Relaxed structures: Fm-3m LaTe(100) on P63/mmc Ru(0001)

3 cells of LaTe(100) on 10 of Ru(0001), with [011] along [1-100]; the film is strained by +2.2% and −1.6% in the plane and +0.1% along its normal. The learned potential PET-MAD placed the film on the substrate, for up to three pairs of terminations. DFT then relaxed up to 6 Å on each side of the interface, with the rest of the substrate held and the rest of the film rigid, and the same atoms of each slab alone.

The interface (12 La, 60 Ru and 12 Te atoms), relaxed in r2SCAN+rVV10:
84
Lattice="0 4.6751 0 -13.4958 0 0 0 0 38.4" pbc="T T F"
Ru -10.796 1.557 7.689
Ru -8.097 1.557 7.689
Ru -5.397 1.557 7.689
Ru -2.698 1.557 7.689
Ru 0.001 1.557 7.689
Ru -12.145 3.895 7.689
Ru -9.446 3.895 7.689
Ru -6.747 3.895 7.689
Ru -4.048 3.895 7.689
Ru -1.349 3.895 7.689
Ru -12.146 0.779 9.741
Ru -9.447 0.779 9.741
Ru -6.748 0.779 9.741
Ru -4.049 0.779 9.741
Ru -1.349 0.779 9.741
Ru -10.796 3.117 9.741
Ru -8.097 3.117 9.741
Ru -5.398 3.117 9.741
Ru -2.699 3.117 9.741
Ru 0 3.117 9.741
Ru -10.797 1.557 11.893
Ru -8.098 1.557 11.893
Ru -5.399 1.557 11.893
Ru -2.7 1.557 11.893
Ru -0.001 1.557 11.893
Ru -12.147 3.895 11.893
Ru -9.448 3.895 11.893
Ru -6.749 3.895 11.893
Ru -4.049 3.895 11.893
Ru -1.35 3.895 11.893
Ru -12.146 0.786 14.045
Ru -9.449 0.785 14.045
Ru -6.749 0.791 14.045
Ru -4.049 0.789 14.047
Ru -1.35 0.792 14.045
Ru -10.798 3.119 14.053
Ru -8.1 3.116 14.051
Ru -5.396 3.122 14.056
Ru -2.703 3.122 14.057
Ru 0.001 3.117 14.052
Ru -12.146 3.899 16.145
Ru -9.448 3.898 16.145
Ru -6.75 3.908 16.143
Ru -4.05 3.916 16.141
Ru -1.348 3.911 16.142
Ru -13.493 1.571 16.184
Ru -10.797 1.556 16.203
Ru -8.101 1.571 16.181
Ru -5.401 1.571 16.198
Ru -2.699 1.572 16.197
Ru -6.755 0.776 18.215
Ru -1.346 0.778 18.212
Ru -10.797 3.147 18.205
Ru -5.399 3.154 18.234
Ru -2.699 3.155 18.238
Ru -12.159 0.764 18.271
Ru -9.435 0.761 18.266
Ru -4.048 0.807 18.277
Ru -8.092 3.116 18.262
Ru -0.006 3.123 18.262
Te -8.494 4.319 20.748
Te -3.995 4.258 20.73
La -10.745 1.974 20.766
La -6.246 1.957 20.792
La -1.747 1.955 20.796
Te -12.997 4.312 20.754
La -12.998 4.349 23.974
La -3.994 4.337 23.967
La -8.487 4.352 23.968
Te -10.742 2.016 24.073
Te -6.243 2.011 24.077
Te -1.746 2.01 24.078
Te -12.992 4.371 27.184
Te -8.494 4.371 27.184
Te -3.995 4.371 27.184
La -10.744 2.033 27.328
La -6.246 2.033 27.328
La -1.747 2.033 27.328
La -12.985 4.362 30.257
La -8.487 4.362 30.257
La -3.988 4.362 30.257
Te -10.736 2.022 30.656
Te -6.237 2.022 30.656
Te -1.739 2.022 30.656

The strained slab of Fm-3m LaTe(100) alone (12 La and 12 Te atoms), relaxed in r2SCAN+rVV10:
24
Lattice="0 4.6751 0 -13.4958 0 0 0 0 23.04" pbc="T T F"
Te -12.985 4.416 6.465
Te -8.486 4.416 6.466
Te -3.987 4.416 6.466
La -10.735 2.079 6.913
La -6.237 2.079 6.913
La -1.738 2.079 6.913
La -12.988 4.42 9.804
La -8.489 4.419 9.805
La -3.99 4.42 9.806
Te -10.738 2.082 10.015
Te -6.24 2.082 10.015
Te -1.741 2.082 10.015
Te -12.988 4.424 13.065
Te -8.489 4.424 13.065
Te -3.991 4.424 13.065
La -10.74 2.086 13.209
La -6.241 2.086 13.209
La -1.742 2.086 13.209
La -12.981 4.415 16.138
La -8.482 4.415 16.138
La -3.983 4.415 16.138
Te -10.731 2.076 16.537
Te -6.233 2.076 16.537
Te -1.734 2.076 16.537
